Relaxed structures from a DFT study of interstitial N in ZrO2 (P21/c)

They can include metastable forms and reference structures, such as a clean host or a free molecule. Learned potentials proposed many of the starting structures, and made any amorphous part.

A periodic cell (NO96Zr48, charge +2, net moment 1 μB), relaxed in HSE06:
145
Lattice="-4.2653 -10.3944 -5.2491 4.2653 -10.3944 5.2491 -11.1837 5.1972 5.2491" pbc="T T T"
Zr -3.358 -10.165 -3.72
O -4.942 -9.06 -2.765
O -4.457 -11.731 -2.513
O -4.476 -6.53 -2.509
O -2.586 -4.199 -1.854
O -2.622 -14.73 -1.804
O -7.757 -9.529 -1.85
O -2.611 -9.495 -1.847
Zr -6.045 -10.609 -1.519
Zr -6.083 -5.454 -1.54
Zr -3.8 -13.208 -1.082
Zr -8.957 -8.04 -1.12
Zr -3.806 -8.004 -1.097
O -2.068 -17.39 -0.867
O -7.24 -12.085 -0.777
O -2.086 -12.107 -0.797
O -12.398 -6.911 -0.79
O -7.248 -6.933 -0.812
O -2.103 -6.878 -0.777
O -0.19 -19.532 -0.14
O -5.375 -14.328 -0.11
O -0.227 -14.316 -0.119
O -10.532 -9.13 -0.122
O -5.36 -9.128 -0.121
O -0.224 -9.141 -0.116
O -5.411 -3.978 -0.128
O -10.555 -3.932 -0.11
O -0.253 -3.918 -0.11
O -4.903 -11.653 0.117
O -10.068 -6.463 0.119
O -4.921 -6.474 0.116
O -3.033 -3.477 0.719
O -3.067 -13.856 0.812
O -8.191 -8.705 0.774
O -3.021 -8.69 0.786
O -13.349 -3.469 0.806
O -8.225 -3.506 0.786
Zr -1.343 -17.966 1.101
Zr -6.472 -12.755 1.1
Zr -1.358 -12.779 1.089
Zr -11.627 -7.58 1.098
Zr -6.493 -7.58 1.096
Zr -1.333 -7.574 1.107
Zr -11.633 -2.374 1.12
Zr -6.538 -2.386 1.123
Zr -1.315 -2.429 1.175
Zr -4.262 -15.357 1.546
Zr 0.901 -15.362 1.519
Zr -9.388 -10.175 1.519
Zr -4.238 -10.165 1.52
Zr 0.879 -10.241 1.469
Zr -9.407 -4.986 1.53
Zr -4.252 -4.986 1.516
Zr 0.912 -4.99 1.538
Zr -4.208 0.2 1.483
O -2.515 -16.431 1.786
O -7.694 -11.299 1.847
O -2.511 -11.259 1.826
O -12.848 -6.088 1.818
O -7.695 -6.097 1.836
O -2.543 -6.084 1.833
O -2.536 -0.957 1.866
O -7.714 -0.908 1.852
O -0.699 -14.27 2.508
O -5.834 -14.249 2.517
O -10.97 -9.074 2.506
O -5.809 -9.052 2.503
O -0.525 -9.044 2.532
O -10.972 -3.863 2.516
O -5.82 -3.864 2.495
O -0.673 -3.847 2.522
O -5.824 1.313 2.498
O -5.359 -16.933 2.743
O -10.51 -11.744 2.733
O -5.352 -11.716 2.742
O -0.205 -11.745 2.745
O -10.524 -6.539 2.741
O -5.351 -6.52 2.734
O -5.363 -1.331 2.741
O -0.238 -6.49 2.762
O -10.524 -1.337 2.765
O -8.662 -14.713 3.417
O -3.511 -14.712 3.421
O -8.628 -9.487 3.403
O -3.47 -9.479 3.407
O -8.648 -4.301 3.436
O -3.485 -4.265 3.378
O -8.637 0.866 3.426
Zr -6.928 -15.812 3.735
Zr -12.071 -10.612 3.714
Zr -6.918 -10.601 3.716
Zr -1.808 -10.625 3.735
O 1.636 -9.722 3.742
Zr -12.09 -5.411 3.703
Zr -6.928 -5.404 3.715
Zr -1.823 -5.391 3.73
Zr -12.094 -0.208 3.727
Zr -6.912 -0.225 3.722
Zr 0.309 -13.292 4.135
Zr -9.833 -8.023 4.137
Zr -4.688 -8.003 4.143
Zr -4.689 -2.788 4.135
Zr -9.793 -13.169 4.162
Zr -4.714 -13.214 4.154
Zr 0.375 -7.871 4.225
Zr -9.846 -2.816 4.164
Zr -9.801 2.328 4.16
O -3.017 -12.098 4.447
O -8.123 -12.077 4.476
O 1.955 -11.755 4.477
O -8.145 -6.878 4.476
O -2.982 -6.894 4.465
O -8.134 -1.723 4.476
N 1.317 -10.589 4.713
O -6.263 -9.116 5.125
O -1.123 -9.139 5.122
O -6.245 -3.918 5.119
O -5.797 -6.451 5.348
O -11.021 3.901 5.312
O -5.807 -11.652 5.377
O -0.744 -11.738 5.384
O -10.961 -11.641 5.357
O -10.946 -6.456 5.365
O -0.664 -6.455 5.366
O -10.951 -1.264 5.387
O -5.797 -1.259 5.36
O -9.076 -8.687 6.024
O -3.942 -8.69 6.048
O -3.903 -3.49 6.016
O 1.131 -8.522 6.138
O -9.094 -3.512 6.144
O -9.093 1.707 6.055
Zr -7.366 -7.589 6.317
Zr -7.37 -2.369 6.333
Zr -2.234 -7.606 6.369
Zr -5.057 -4.97 6.715
Zr -5.141 -10.18 6.776
O -8.588 -11.275 7.101
O -3.394 -6.082 7.072
O -8.563 -0.876 7.069
O -8.532 -6.078 7.16
O -6.682 -3.881 7.736
O -6.702 -9.059 7.758
O -6.138 -6.566 7.956
Zr -7.494 -5.39 8.881

A periodic cell (NO96Zr48, charge +1), relaxed in HSE06:
145
Lattice="-4.2653 -10.3944 -5.2491 4.2653 -10.3944 5.2491 -11.1837 5.1972 5.2491" pbc="T T T"
Zr -3.358 -10.163 -3.724
O -4.949 -9.072 -2.766
O -4.461 -11.735 -2.501
O -4.478 -6.539 -2.51
O -7.738 -9.529 -1.865
O -2.598 -4.225 -1.854
O -2.623 -14.729 -1.805
O -2.613 -9.497 -1.841
Zr -6.044 -10.632 -1.508
Zr -6.08 -5.45 -1.541
Zr -3.806 -13.212 -1.087
Zr -8.95 -8.053 -1.134
Zr -3.811 -8.012 -1.098
O -2.06 -17.392 -0.871
O -2.093 -12.106 -0.8
O -12.404 -6.899 -0.785
O -7.248 -6.933 -0.815
O -2.109 -6.883 -0.783
O -7.26 -12.084 -0.745
O -0.149 -19.469 -0.123
O -5.381 -14.334 -0.114
O -0.231 -14.309 -0.125
O -10.529 -9.129 -0.132
O -5.367 -9.134 -0.12
O -0.229 -9.138 -0.122
O -5.424 -3.97 -0.121
O -10.54 -3.931 -0.111
O -0.25 -3.915 -0.12
O -4.915 -11.663 0.125
O -10.066 -6.463 0.115
O -4.925 -6.473 0.118
O -3.04 -3.514 0.725
O -3.072 -13.861 0.808
O -8.188 -8.713 0.765
O -3.035 -8.689 0.786
O -13.324 -3.478 0.807
O -8.215 -3.497 0.796
Zr -1.334 -17.967 1.095
Zr -6.49 -12.768 1.111
Zr -1.362 -12.779 1.084
Zr -11.632 -7.576 1.093
Zr -6.496 -7.581 1.096
Zr -1.337 -7.576 1.102
Zr -11.628 -2.373 1.12
Zr -6.517 -2.376 1.118
Zr -1.322 -2.435 1.153
Zr -4.15 0.184 1.449
Zr -4.26 -15.366 1.537
Zr 0.902 -15.358 1.518
Zr -9.393 -10.176 1.519
Zr -4.248 -10.168 1.522
Zr 0.875 -10.242 1.493
Zr -9.403 -4.983 1.529
Zr -4.255 -4.985 1.521
Zr 0.914 -4.985 1.531
O -2.512 -16.43 1.786
O -2.534 -11.266 1.819
O -12.842 -6.086 1.824
O -7.695 -6.098 1.834
O -2.55 -6.096 1.841
O -7.712 -0.905 1.847
O -7.701 -11.304 1.859
O -2.566 -1.038 1.926
O -5.829 -14.257 2.516
O -0.702 -14.278 2.5
O -10.97 -9.068 2.5
O -5.818 -9.054 2.504
O -0.587 -9.04 2.508
O -10.966 -3.863 2.516
O -5.823 -3.868 2.501
O -0.672 -3.856 2.513
O -5.806 1.305 2.484
O -5.356 -16.938 2.738
O -0.242 -11.757 2.722
O -10.506 -11.731 2.735
O -5.36 -11.721 2.749
O -10.518 -6.536 2.74
O -5.358 -6.527 2.744
O -5.365 -1.341 2.735
O -0.229 -6.502 2.757
O -10.522 -1.335 2.767
O -8.64 -14.696 3.417
O -3.511 -14.714 3.422
O -8.631 -9.485 3.403
O -3.483 -9.485 3.409
O -8.649 -4.307 3.441
O -3.485 -4.272 3.388
O -8.638 0.888 3.424
Zr -6.924 -15.816 3.732
Zr -12.071 -10.61 3.716
Zr -6.919 -10.599 3.725
Zr -1.801 -10.618 3.722
O 1.526 -9.766 3.66
Zr -12.087 -5.41 3.707
Zr -6.93 -5.409 3.723
Zr -1.816 -5.404 3.729
Zr -12.098 -0.209 3.724
Zr -6.914 -0.222 3.71
Zr 0.314 -13.283 4.13
Zr -9.831 -8.018 4.139
Zr -4.695 -2.8 4.145
Zr -9.791 -13.172 4.155
Zr -4.705 -13.213 4.158
Zr -4.693 -8.007 4.151
Zr 0.391 -7.915 4.2
Zr -9.844 -2.816 4.169
Zr -9.826 2.361 4.151
O 1.951 -11.919 4.426
O -8.118 -12.067 4.486
O -3.002 -12.099 4.45
O -8.137 -6.888 4.47
O -2.985 -6.898 4.469
O -8.133 -1.721 4.471
N 1.727 -10.577 4.862
O -6.262 -9.117 5.131
O -1.111 -9.145 5.107
O -6.259 -3.924 5.131
O -5.797 -11.651 5.38
O -0.705 -11.712 5.36
O -10.957 -11.624 5.358
O -10.951 -6.455 5.363
O -5.8 -6.455 5.367
O -0.659 -6.464 5.358
O -10.958 -1.257 5.382
O -5.801 -1.261 5.361
O -11.02 3.928 5.358
O -9.082 -8.68 6.031
O -3.933 -8.696 6.044
O -3.92 -3.506 6.03
O 1.131 -8.51 6.128
O -9.114 -3.487 6.145
O -9.1 1.718 6.055
Zr -7.374 -7.566 6.347
Zr -7.374 -2.374 6.343
Zr -2.224 -7.609 6.366
Zr -5.141 -10.172 6.78
Zr -5.096 -4.981 6.758
O -8.584 -11.275 7.097
O -8.546 -6.056 7.114
O -3.41 -6.1 7.086
O -8.559 -0.866 7.066
O -6.708 -9.058 7.757
O -6.694 -3.862 7.756
O -6.195 -6.55 7.994
Zr -7.642 -5.342 8.96

A periodic cell (NO96Zr48, charge -1), relaxed in HSE06:
145
Lattice="-4.2653 -10.3944 -5.2491 4.2653 -10.3944 5.2491 -11.1837 5.1972 5.2491" pbc="T T T"
Zr -3.37 -10.177 -3.716
O -4.942 -9.059 -2.734
O -4.486 -11.73 -2.5
O -4.475 -6.529 -2.513
O -2.601 -14.692 -1.839
O -7.762 -9.501 -1.812
O -2.612 -9.5 -1.831
O -2.602 -4.282 -1.85
Zr -6.05 -10.61 -1.513
Zr -6.048 -5.418 -1.53
Zr -3.814 -13.22 -1.101
Zr -8.96 -8.01 -1.088
Zr -3.81 -8.01 -1.095
O -2.101 -17.276 -0.774
O -7.244 -12.103 -0.79
O -2.128 -12.096 -0.792
O -12.407 -6.9 -0.794
O -7.247 -6.906 -0.786
O -2.103 -6.896 -0.796
O -0.233 -19.518 -0.107
O -5.385 -14.332 -0.12
O -0.215 -14.315 -0.129
O -10.527 -9.132 -0.127
O -5.386 -9.123 -0.106
O -0.223 -9.126 -0.132
O -10.531 -3.946 -0.121
O -5.371 -3.931 -0.131
O -0.239 -3.925 -0.116
O -4.921 -11.656 0.124
O -10.075 -6.466 0.116
O -4.92 -6.46 0.107
O -8.184 -3.5 0.733
O -3.055 -13.903 0.78
O -8.218 -8.667 0.833
O -3.047 -8.692 0.785
O -13.356 -3.503 0.794
O -3.044 -3.5 0.793
Zr -1.337 -17.967 1.099
Zr -6.487 -12.776 1.1
Zr -1.357 -12.775 1.102
Zr -11.643 -7.578 1.098
Zr -6.5 -7.564 1.119
Zr -1.334 -7.58 1.091
Zr -11.649 -2.387 1.103
Zr -6.498 -2.376 1.096
Zr -1.347 -2.378 1.112
Zr -4.254 -15.378 1.526
Zr 0.905 -15.36 1.508
Zr -9.405 -10.189 1.534
Zr -4.259 -10.167 1.534
Zr 0.909 -10.194 1.538
Zr -4.245 -4.987 1.519
Zr 0.902 -4.978 1.526
Zr -9.408 -4.949 1.513
Zr -4.25 0.22 1.535
O -2.547 -16.494 1.841
O -7.678 -11.285 1.815
O -2.56 -11.293 1.839
O -12.856 -6.104 1.84
O -2.53 -6.091 1.826
O -7.684 -6.033 1.793
O -7.697 -0.913 1.848
O -2.551 -0.896 1.86
O -5.82 -14.26 2.505
O -0.669 -14.261 2.493
O -10.987 -9.056 2.484
O -5.835 -9.064 2.516
O -0.662 -9.068 2.495
O -10.99 -3.867 2.502
O -0.669 -3.869 2.509
O -5.8 -3.847 2.493
O -5.814 1.336 2.503
O -10.532 -11.756 2.736
O -5.368 -11.726 2.747
O -10.516 -6.519 2.735
O -5.322 -6.522 2.708
O -0.213 -6.539 2.748
O -10.518 -1.334 2.748
O -5.359 -16.929 2.75
O -0.235 -11.732 2.766
O -5.362 -1.327 2.756
O -8.586 -4.143 3.295
O -8.645 -14.706 3.417
O -3.482 -14.691 3.399
O -3.49 -9.483 3.405
O 1.671 -9.467 3.416
O -3.487 -4.306 3.416
O -8.629 0.91 3.407
O -8.748 -9.673 3.451
Zr -6.937 -15.821 3.723
Zr -12.069 -10.603 3.721
Zr -6.953 -10.629 3.734
Zr -1.791 -10.606 3.725
Zr -12.09 -5.426 3.73
Zr -6.927 -5.391 3.681
Zr -1.788 -5.427 3.724
Zr -12.079 -0.203 3.716
Zr -6.935 -0.22 3.73
O -7.659 -7.468 4.035
Zr -9.849 -13.225 4.148
Zr -4.696 -13.211 4.144
Zr -9.838 -2.818 4.141
Zr -9.854 2.375 4.134
Zr 0.459 -13.208 4.156
Zr -9.792 -7.99 4.154
Zr -4.718 -8.014 4.156
Zr 0.465 -8.011 4.152
Zr -4.687 -2.818 4.151
O -8.119 -12.15 4.449
O -2.991 -12.081 4.457
O 2.134 -12.07 4.526
O -2.983 -6.911 4.451
O -8.156 -1.661 4.496
N -8.419 -6.433 4.733
O -1.104 -9.128 5.125
O -6.25 -3.924 5.126
O -6.197 -9.215 5.165
O -10.947 -11.654 5.365
O -5.808 -11.7 5.38
O -0.665 -11.656 5.385
O -11.026 -6.458 5.394
O -5.756 -6.455 5.361
O -0.655 -6.462 5.371
O -10.96 -1.255 5.373
O -5.806 -1.273 5.373
O -10.956 3.93 5.371
O -9.046 -8.715 6.002
O -3.913 -8.7 6.039
O 1.221 -8.693 6.048
O -9.062 -3.542 6.013
O -3.928 -3.492 6.044
O -9.085 1.693 6.027
Zr -2.23 -7.583 6.343
Zr -7.39 -7.525 6.27
Zr -7.38 -2.387 6.348
Zr -5.143 -10.179 6.783
Zr -5.134 -4.979 6.772
O -8.579 -11.289 7.076
O -3.417 -6.089 7.079
O -8.592 -0.915 7.1
O -8.653 -6.171 7.24
O -6.706 -9.064 7.773
O -6.711 -3.878 7.753
O -6.246 -6.523 7.979
Zr -7.823 -5.434 8.987

A periodic cell (NO96Zr48, charge +2, net moment 1 μB), relaxed in DD-r2SCAN (20.6% exact exchange):
145
Lattice="-4.2734 -10.3983 -5.2344 4.2734 -10.3983 5.2344 -11.1317 5.1992 5.2344" pbc="T T T"
Zr -3.366 -10.176 -3.709
O -4.948 -9.063 -2.75
O -4.449 -11.739 -2.512
O -4.467 -6.534 -2.508
O -2.642 -14.762 -1.778
O -7.761 -9.553 -1.823
O -2.63 -9.524 -1.82
O -2.598 -4.215 -1.834
Zr -6.035 -10.61 -1.512
Zr -6.074 -5.452 -1.536
Zr -3.797 -13.21 -1.079
Zr -8.941 -8.037 -1.115
Zr -3.803 -8.003 -1.095
O -2.052 -17.421 -0.884
O -7.207 -12.116 -0.793
O -2.068 -12.138 -0.816
O -7.214 -6.96 -0.83
O -12.349 -6.942 -0.811
O -2.087 -6.903 -0.794
O -0.202 -19.544 -0.133
O -5.37 -14.337 -0.104
O -0.238 -14.327 -0.112
O -10.513 -9.137 -0.115
O -5.355 -9.134 -0.114
O -0.234 -9.147 -0.109
O -5.406 -3.981 -0.12
O -10.536 -3.939 -0.104
O -0.265 -3.921 -0.107
O -4.883 -11.656 0.111
O -10.034 -6.466 0.112
O -4.902 -6.473 0.109
O -3.037 -3.463 0.734
O -3.076 -13.838 0.832
O -8.186 -8.683 0.794
O -3.03 -8.67 0.806
O -8.221 -3.483 0.804
O -13.33 -3.448 0.824
Zr -1.336 -17.982 1.096
Zr -6.45 -12.767 1.099
Zr -1.351 -12.79 1.087
Zr -11.592 -7.589 1.095
Zr -6.471 -7.589 1.093
Zr -1.326 -7.583 1.105
Zr -11.598 -2.382 1.116
Zr -6.516 -2.394 1.12
Zr -1.31 -2.432 1.172
Zr -4.247 -15.371 1.54
Zr 0.899 -15.374 1.514
Zr -9.361 -10.185 1.516
Zr -4.224 -10.175 1.516
Zr 0.88 -10.249 1.467
Zr -9.379 -4.995 1.525
Zr -4.238 -4.995 1.513
Zr 0.911 -4.997 1.532
Zr -4.199 0.193 1.485
O -2.488 -16.421 1.761
O -7.648 -11.278 1.82
O -2.479 -11.238 1.798
O -12.788 -6.067 1.792
O -7.651 -6.076 1.809
O -2.514 -6.064 1.809
O -7.669 -0.884 1.824
O -2.513 -0.941 1.852
O -5.817 -14.254 2.516
O -0.697 -14.274 2.508
O -10.941 -9.075 2.506
O -5.792 -9.055 2.502
O -0.529 -9.052 2.533
O -10.941 -3.863 2.515
O -5.802 -3.864 2.494
O -0.671 -3.848 2.521
O -5.808 1.315 2.497
O -5.329 -16.943 2.729
O -0.187 -11.751 2.736
O -10.465 -11.75 2.721
O -5.321 -11.724 2.728
O -10.478 -6.545 2.728
O -5.321 -6.527 2.721
O -0.22 -6.5 2.746
O -10.479 -1.341 2.75
O -5.333 -1.334 2.73
O -8.648 -14.749 3.431
O -3.509 -14.745 3.431
O -8.611 -9.517 3.415
O -3.469 -9.51 3.42
O -8.63 -4.327 3.446
O -3.482 -4.295 3.393
O -8.623 0.838 3.44
Zr -6.896 -15.814 3.725
Zr -12.026 -10.613 3.705
Zr -6.885 -10.601 3.706
Zr -1.79 -10.624 3.725
O 1.641 -9.73 3.72
Zr -12.042 -5.409 3.695
Zr -6.895 -5.402 3.704
Zr -1.802 -5.391 3.721
Zr -12.046 -0.204 3.715
Zr -6.881 -0.221 3.713
Zr 0.319 -13.292 4.127
Zr -9.755 -13.171 4.149
Zr -4.689 -13.216 4.141
Zr -9.794 -8.023 4.126
Zr -4.663 -8.002 4.132
Zr -4.663 -2.786 4.125
Zr -9.761 2.333 4.147
Zr 0.392 -7.878 4.206
Zr -9.806 -2.814 4.151
O -8.066 -12.111 4.44
O -2.974 -12.133 4.411
O -8.09 -6.904 4.443
O -2.94 -6.925 4.431
O -8.08 -1.749 4.443
O 1.968 -11.764 4.46
N 1.332 -10.594 4.698
O -6.233 -9.125 5.116
O -1.104 -9.146 5.115
O -6.217 -3.923 5.11
O -10.905 -11.647 5.336
O -10.89 -6.458 5.344
O -5.756 -6.453 5.327
O -0.636 -6.457 5.345
O -5.757 -1.259 5.341
O -10.963 3.903 5.293
O -5.765 -11.657 5.355
O -0.72 -11.74 5.367
O -10.895 -1.262 5.365
O -9.045 -8.671 6.023
O -3.891 -3.464 6.025
O -3.927 -8.669 6.054
O 1.143 -8.523 6.13
O -9.061 -3.495 6.144
O -9.067 1.733 6.059
Zr -7.322 -7.599 6.299
Zr -2.203 -7.614 6.35
Zr -7.326 -2.376 6.316
Zr -5.02 -4.977 6.695
Zr -5.104 -10.191 6.757
O -3.34 -6.058 7.028
O -8.498 -0.853 7.029
O -8.523 -11.259 7.06
O -8.473 -6.07 7.126
O -6.663 -9.061 7.74
O -6.639 -3.878 7.717
O -6.088 -6.571 7.928
Zr -7.44 -5.39 8.857

A periodic cell (NO96Zr48, charge +1), relaxed in DD-r2SCAN (20.6% exact exchange):
145
Lattice="-4.2734 -10.3983 -5.2344 4.2734 -10.3983 5.2344 -11.1317 5.1992 5.2344" pbc="T T T"
Zr -3.364 -10.173 -3.717
O -4.954 -9.075 -2.756
O -4.45 -11.741 -2.503
O -4.467 -6.543 -2.512
O -2.64 -14.76 -1.782
O -7.738 -9.55 -1.843
O -2.629 -9.524 -1.818
O -2.608 -4.241 -1.837
Zr -6.031 -10.631 -1.504
Zr -6.067 -5.447 -1.539
Zr -3.8 -13.212 -1.087
Zr -8.93 -8.049 -1.132
Zr -3.805 -8.01 -1.098
O -2.042 -17.422 -0.89
O -7.227 -12.109 -0.759
O -2.073 -12.135 -0.821
O -7.212 -6.958 -0.835
O -12.354 -6.927 -0.805
O -2.091 -6.906 -0.803
O -0.154 -19.48 -0.122
O -5.373 -14.341 -0.11
O -0.238 -14.318 -0.121
O -10.507 -9.134 -0.127
O -5.359 -9.138 -0.115
O -0.236 -9.143 -0.118
O -5.416 -3.973 -0.117
O -10.518 -3.936 -0.108
O -0.258 -3.918 -0.119
O -4.892 -11.665 0.116
O -10.028 -6.465 0.106
O -4.904 -6.472 0.109
O -3.04 -3.5 0.735
O -3.078 -13.842 0.824
O -8.178 -8.692 0.781
O -3.04 -8.669 0.801
O -13.301 -3.455 0.824
O -8.207 -3.475 0.81
Zr -1.325 -17.982 1.088
Zr -6.465 -12.778 1.107
Zr -1.352 -12.789 1.08
Zr -11.593 -7.584 1.088
Zr -6.471 -7.589 1.09
Zr -1.328 -7.583 1.097
Zr -11.589 -2.379 1.114
Zr -6.495 -2.383 1.113
Zr -1.315 -2.438 1.148
Zr -4.14 0.178 1.448
Zr -4.242 -15.378 1.528
Zr 0.903 -15.37 1.51
Zr -9.362 -10.185 1.513
Zr -4.23 -10.177 1.515
Zr 0.878 -10.248 1.486
Zr -9.372 -4.991 1.521
Zr -4.238 -4.992 1.514
Zr 0.915 -4.992 1.523
O -2.483 -16.418 1.758
O -7.654 -11.284 1.832
O -2.5 -11.245 1.789
O -12.781 -6.064 1.795
O -7.649 -6.077 1.806
O -2.519 -6.077 1.815
O -7.667 -0.882 1.819
O -2.544 -1.027 1.914
O -5.809 -14.262 2.512
O -0.698 -14.281 2.496
O -10.937 -9.07 2.497
O -5.798 -9.055 2.5
O -0.587 -9.045 2.504
O -10.932 -3.862 2.512
O -5.803 -3.866 2.497
O -0.667 -3.857 2.509
O -5.787 1.308 2.48
O -5.323 -16.947 2.721
O -0.222 -11.763 2.709
O -10.459 -11.736 2.719
O -5.325 -11.728 2.732
O -10.471 -6.541 2.724
O -5.325 -6.531 2.728
O -0.209 -6.509 2.739
O -10.474 -1.337 2.749
O -5.332 -1.342 2.721
O -8.62 -14.728 3.427
O -3.504 -14.745 3.428
O -8.61 -9.512 3.411
O -3.477 -9.513 3.417
O -8.627 -4.33 3.447
O -3.477 -4.295 3.397
O -8.618 0.864 3.433
O 1.53 -9.773 3.643
Zr -6.889 -15.817 3.719
Zr -12.023 -10.61 3.704
Zr -6.883 -10.598 3.712
Zr -1.779 -10.616 3.709
Zr -12.037 -5.408 3.695
Zr -6.895 -5.405 3.71
Zr -1.792 -5.403 3.716
Zr -12.047 -0.204 3.71
Zr -6.88 -0.217 3.699
Zr 0.327 -13.282 4.118
Zr -9.749 -13.172 4.14
Zr -4.676 -13.214 4.142
Zr -9.79 -8.016 4.125
Zr -4.664 -8.005 4.137
Zr -4.666 -2.795 4.132
Zr -9.783 2.367 4.138
Zr 0.41 -7.919 4.179
Zr -9.802 -2.812 4.153
O -8.059 -12.098 4.449
O -2.959 -12.129 4.412
O 1.967 -11.928 4.409
O -8.08 -6.912 4.435
O -2.941 -6.924 4.433
O -8.078 -1.744 4.437
N 1.737 -10.582 4.848
O -6.231 -9.123 5.12
O -1.091 -9.15 5.096
O -6.228 -3.928 5.118
O -0.681 -11.715 5.341
O -10.898 -11.629 5.334
O -10.892 -6.456 5.338
O -5.756 -6.456 5.344
O -0.628 -6.464 5.334
O -5.758 -1.259 5.339
O -10.962 3.931 5.333
O -5.752 -11.654 5.356
O -10.899 -1.255 5.357
O -9.048 -8.663 6.027
O -3.915 -8.676 6.045
O -3.903 -3.482 6.034
O 1.145 -8.51 6.118
O -9.078 -3.469 6.142
O -9.069 1.744 6.057
Zr -7.328 -7.576 6.326
Zr -2.191 -7.616 6.344
Zr -7.327 -2.38 6.324
Zr -5.055 -4.987 6.734
Zr -5.102 -10.181 6.759
O -3.355 -6.079 7.042
O -8.491 -0.843 7.024
O -8.516 -11.257 7.054
O -8.484 -6.044 7.077
O -6.665 -9.058 7.738
O -6.649 -3.859 7.734
O -6.142 -6.553 7.963
Zr -7.585 -5.34 8.93

A periodic cell (NO96Zr48, charge -1), relaxed in DD-r2SCAN (20.6% exact exchange):
145
Lattice="-4.2734 -10.3983 -5.2344 4.2734 -10.3983 5.2344 -11.1317 5.1992 5.2344" pbc="T T T"
Zr -3.375 -10.184 -3.706
O -4.945 -9.06 -2.721
O -4.474 -11.735 -2.5
O -4.463 -6.533 -2.512
O -2.616 -14.72 -1.814
O -7.764 -9.529 -1.786
O -2.627 -9.526 -1.808
O -2.615 -4.303 -1.828
Zr -6.037 -10.608 -1.509
Zr -6.035 -5.415 -1.527
Zr -3.809 -13.219 -1.098
Zr -8.939 -8.007 -1.087
Zr -3.804 -8.007 -1.093
O -2.082 -17.304 -0.79
O -7.207 -12.132 -0.809
O -2.107 -12.124 -0.812
O -12.356 -6.926 -0.814
O -7.213 -6.932 -0.804
O -2.083 -6.919 -0.814
O -0.238 -19.527 -0.102
O -5.378 -14.339 -0.114
O -0.221 -14.321 -0.124
O -10.503 -9.137 -0.121
O -5.378 -9.127 -0.1
O -0.228 -9.131 -0.126
O -10.508 -3.948 -0.116
O -5.362 -3.934 -0.128
O -0.244 -3.928 -0.11
O -4.898 -11.658 0.117
O -10.038 -6.465 0.108
O -4.898 -6.459 0.1
O -8.173 -3.478 0.744
O -3.061 -13.883 0.797
O -3.05 -8.671 0.802
O -8.208 -8.646 0.85
O -13.331 -3.48 0.809
O -3.049 -3.477 0.811
Zr -1.326 -17.978 1.096
Zr -6.463 -12.784 1.097
Zr -1.346 -12.785 1.097
Zr -11.603 -7.585 1.094
Zr -6.477 -7.572 1.118
Zr -1.324 -7.587 1.087
Zr -11.609 -2.392 1.098
Zr -6.473 -2.381 1.09
Zr -1.336 -2.383 1.11
Zr -4.237 -15.388 1.521
Zr 0.909 -15.37 1.502
Zr -9.373 -10.197 1.528
Zr -4.241 -10.176 1.528
Zr 0.912 -10.204 1.533
Zr -9.374 -4.954 1.506
Zr -4.226 -4.992 1.513
Zr 0.905 -4.985 1.521
Zr -4.233 0.216 1.53
O -2.515 -16.476 1.815
O -7.632 -11.262 1.788
O -2.527 -11.273 1.812
O -12.794 -6.082 1.813
O -2.497 -6.069 1.8
O -7.635 -6.011 1.764
O -7.651 -0.891 1.822
O -2.518 -0.871 1.835
O -5.801 -14.262 2.503
O -0.663 -14.264 2.491
O -10.952 -9.056 2.483
O -5.813 -9.066 2.514
O -0.656 -9.069 2.492
O -10.955 -3.865 2.5
O -0.663 -3.868 2.508
O -5.777 -3.843 2.488
O -5.795 1.34 2.5
O -5.326 -16.936 2.735
O -10.483 -11.762 2.72
O -5.335 -11.731 2.732
O -10.466 -6.522 2.721
O -5.287 -6.526 2.694
O -0.193 -6.543 2.733
O -10.47 -1.336 2.733
O -5.328 -1.328 2.741
O -0.216 -11.738 2.752
O -8.555 -4.156 3.293
O -8.624 -14.735 3.426
O -3.476 -14.72 3.408
O -3.482 -9.508 3.414
O 1.664 -9.491 3.425
O -3.48 -4.331 3.426
O -8.607 0.889 3.415
O -8.723 -9.693 3.458
Zr -6.901 -15.82 3.712
Zr -12.018 -10.602 3.71
Zr -6.918 -10.625 3.723
Zr -1.769 -10.604 3.713
Zr -12.039 -5.422 3.719
Zr -6.89 -5.388 3.667
Zr -1.767 -5.423 3.713
Zr -12.028 -0.198 3.705
Zr -6.898 -0.214 3.718
O -7.612 -7.473 3.995
Zr -9.805 -13.224 4.135
Zr -4.667 -13.21 4.13
Zr 0.473 -13.207 4.143
Zr -9.747 -7.989 4.14
Zr -4.689 -8.012 4.142
Zr 0.479 -8.008 4.14
Zr -9.794 -2.814 4.128
Zr -4.658 -2.812 4.137
Zr -9.81 2.382 4.122
O -8.061 -12.176 4.414
O -2.947 -12.108 4.421
O -2.94 -6.936 4.418
O 2.162 -12.095 4.498
O -8.1 -1.679 4.466
N -8.37 -6.443 4.715
O -1.088 -9.133 5.116
O -6.217 -3.927 5.113
O -6.167 -9.217 5.156
O -10.887 -11.656 5.342
O -5.713 -6.455 5.338
O -0.625 -6.462 5.349
O -10.895 3.934 5.35
O -5.763 -11.7 5.357
O -0.634 -11.657 5.362
O -10.967 -6.46 5.373
O -10.9 -1.254 5.351
O -5.76 -1.27 5.35
O -9.006 -8.704 5.995
O -3.895 -8.68 6.041
O -9.023 -3.53 6.009
O -3.911 -3.466 6.048
O -9.05 1.716 6.029
O 1.225 -8.672 6.051
Zr -2.197 -7.59 6.324
Zr -7.339 -7.532 6.252
Zr -7.331 -2.393 6.328
Zr -5.103 -10.187 6.762
Zr -5.093 -4.984 6.751
O -8.511 -11.273 7.036
O -3.362 -6.066 7.037
O -8.525 -0.896 7.062
O -8.589 -6.161 7.21
O -6.669 -3.879 7.735
O -6.664 -9.063 7.754
O -6.19 -6.528 7.949
Zr -7.763 -5.431 8.963
